Relaxed surfaces of AlMg3 (Pm-3m)

Miller indices refer to the conventional cell with roughly a = 4.3 Å. A slab's termination, or an adsorbate's site, needn't be the most stable one. Unless it was free, the lattice is the bulk crystal's, which may come from another functional.

A (111) slab with Mg8 beyond the crystal's formula (4 Al and 20 Mg atoms), relaxed in r2SCAN:
24
Lattice="6.1592 0 0 3.0796 5.334 0 0 0 26.8924" pbc="T T F"
Mg 0 0 7.011
Mg 4.633 2.675 7.129
Mg 7.686 2.675 7.129
Mg 6.159 5.319 7.129
Mg 1.55 0.895 9.7
Mg 4.609 0.895 9.7
Mg 3.08 3.544 9.7
Al 6.159 3.556 9.694
Al 3.08 1.778 12.161
Mg 6.159 1.782 12.188
Mg 4.623 4.443 12.188
Mg 7.695 4.443 12.188
Al 0 0 14.732
Mg 4.623 2.669 14.704
Mg 7.695 2.669 14.704
Mg 6.159 5.33 14.704
Mg 1.53 0.883 17.193
Mg 4.63 0.883 17.193
Mg 3.08 3.568 17.193
Al 6.159 3.556 17.198
Mg 6.159 1.793 19.763
Mg 4.633 4.437 19.763
Mg 7.686 4.437 19.763
Mg 3.08 1.778 19.882

A (111) slab with Mg8 beyond the crystal's formula (8 Al and 32 Mg atoms), relaxed in r2SCAN:
40
Lattice="6.1592 0 0 0 10.668 0 0 0 24.3779" pbc="T T F"
Mg 0 10.664 6.972
Mg 3.08 0.008 7.098
Mg 1.572 2.721 7.109
Mg 4.587 2.721 7.109
Mg 0 5.353 7.146
Mg 1.545 7.931 7.121
Mg 4.614 7.931 7.121
Al 3.08 5.337 7.264
Al 3.08 1.754 9.632
Mg 0 1.795 9.663
Mg 1.538 4.449 9.693
Mg 4.622 4.449 9.693
Al 0 7.118 9.667
Mg 3.08 7.106 9.699
Mg 1.552 9.764 9.671
Mg 4.607 9.764 9.671
Mg 1.541 0.885 12.171
Mg 4.618 0.885 12.171
Al 0 3.556 12.189
Mg 3.08 3.556 12.189
Mg 1.541 6.227 12.206
Mg 4.618 6.227 12.206
Mg 0 8.89 12.189
Al 3.08 8.89 12.189
Mg 3.08 0.006 14.679
Mg 1.538 2.663 14.684
Mg 4.622 2.663 14.684
Mg 0 5.317 14.715
Al 3.08 5.358 14.746
Mg 1.552 8.016 14.707
Mg 4.607 8.016 14.707
Al 0 10.662 14.711
Al 3.08 1.775 17.114
Mg 0 1.759 17.232
Mg 1.572 4.391 17.269
Mg 4.587 4.391 17.269
Mg 3.08 7.104 17.28
Mg 1.545 9.849 17.257
Mg 4.614 9.849 17.257
Mg 0 7.116 17.406

A (111) slab (6 Al and 18 Mg atoms), relaxed in r2SCAN:
24
Lattice="6.1592 0 0 3.0796 5.334 0 0 0 26.8924" pbc="T T F"
Mg 4.636 2.676 7.122
Mg 7.683 2.676 7.122
Mg 6.159 5.315 7.122
Al 0 0 7.245
Mg 1.545 0.892 9.676
Mg 4.614 0.892 9.676
Mg 3.08 3.549 9.676
Al 6.159 3.556 9.67
Al 3.08 1.778 12.176
Mg 6.159 1.781 12.192
Mg 4.622 4.444 12.192
Mg 7.697 4.444 12.192
Al 0 0 14.716
Mg 4.622 2.668 14.7
Mg 7.697 2.668 14.7
Mg 6.159 5.331 14.7
Mg 1.534 0.886 17.217
Mg 4.625 0.886 17.217
Mg 3.08 3.563 17.217
Al 6.159 3.556 17.222
Al 3.08 1.778 19.648
Mg 6.159 1.797 19.77
Mg 4.636 4.436 19.77
Mg 7.683 4.436 19.77

A (111) slab with Al3Mg beyond the crystal's formula (8 Al and 16 Mg atoms), relaxed in r2SCAN:
24
Lattice="6.1592 0 0 3.0796 5.334 0 0 0 26.8924" pbc="T T F"
Mg 7.681 2.672 7.123
Mg 6.154 5.316 7.123
Al 9.212 5.318 7.288
Al 4.633 2.675 7.352
Al 6.125 3.536 9.631
Mg 1.52 0.877 9.686
Mg 4.588 0.876 9.694
Mg 3.053 3.536 9.694
Al 3.075 1.775 12.204
Mg 6.16 1.782 12.197
Mg 4.623 4.444 12.197
Mg 7.704 4.448 12.22
Al 0.005 0.003 14.689
Mg 4.615 2.664 14.672
Mg 7.695 2.668 14.695
Mg 6.158 5.331 14.695
Mg 1.56 0.901 17.206
Mg 4.65 0.902 17.198
Mg 3.107 3.576 17.198
Al 6.194 3.576 17.261
Al 7.686 4.437 19.54
Al 3.107 1.794 19.605
Mg 6.164 1.796 19.769
Mg 4.638 4.44 19.769

A (111) slab with Al8 beyond the crystal's formula (16 Al and 24 Mg atoms), relaxed in r2SCAN:
40
Lattice="6.1592 0 0 0 10.668 0 0 0 24.3779" pbc="T T F"
Mg 4.585 2.586 7.121
Mg 6.132 5.392 7.128
Mg 1.662 8.049 7.089
Al 3.019 5.207 7.228
Al 0.017 0.01 7.325
Al 4.799 8.165 7.345
Al 3.101 0.049 7.371
Al 1.564 2.566 7.371
Al 0.021 7.128 9.637
Mg 3.12 7.095 9.619
Al 3.05 1.755 9.672
Mg 6.141 1.789 9.738
Mg 1.516 4.436 9.676
Mg 4.613 4.429 9.671
Mg 1.547 9.758 9.716
Mg 4.606 9.789 9.746
Mg 1.55 6.233 12.138
Mg 1.532 0.881 12.22
Mg 4.61 0.879 12.24
Al 0 3.556 12.189
Mg 3.08 3.556 12.189
Mg 4.627 6.231 12.158
Mg 0 8.89 12.189
Al 3.08 8.89 12.189
Mg 0.018 5.323 14.64
Mg 1.553 7.991 14.632
Mg 1.546 2.683 14.707
Mg 4.643 2.676 14.701
Al 3.109 5.357 14.706
Mg 4.613 8.022 14.662
Al 6.138 10.652 14.741
Mg 3.04 0.017 14.759
Al 4.596 4.546 17.007
Al 3.058 7.063 17.007
Al 1.36 9.615 17.033
Al 3.141 1.905 17.15
Al 6.142 7.103 17.053
Mg 0.028 1.72 17.25
Mg 1.574 4.526 17.257
Mg 4.498 9.731 17.289

A (111) slab with Al6Mg2 beyond the crystal's formula (10 Al and 14 Mg atoms), relaxed in r2SCAN:
24
Lattice="6.1592 0 0 3.0796 5.334 0 0 0 26.8924" pbc="T T F"
Mg 3.08 0.032 7.111
Al 3.08 5.279 7.303
Al 4.654 2.733 7.36
Al 7.664 2.733 7.36
Al 6.159 3.538 9.641
Mg 1.543 0.882 9.699
Mg 4.617 0.882 9.699
Mg 3.08 3.531 9.732
Al 3.08 1.769 12.207
Mg 6.159 1.783 12.198
Mg 4.618 4.45 12.221
Mg 7.7 4.45 12.221
Al 6.159 0.009 14.685
Mg 1.541 2.662 14.671
Mg 4.618 2.662 14.671
Mg 6.159 5.329 14.695
Mg 1.537 0.896 17.193
Mg 4.622 0.896 17.193
Mg 3.08 3.581 17.161
Al 6.159 3.574 17.251
Al 4.654 4.379 19.532
Al 7.664 4.379 19.532
Al 3.08 1.833 19.59
Mg 6.159 1.746 19.782
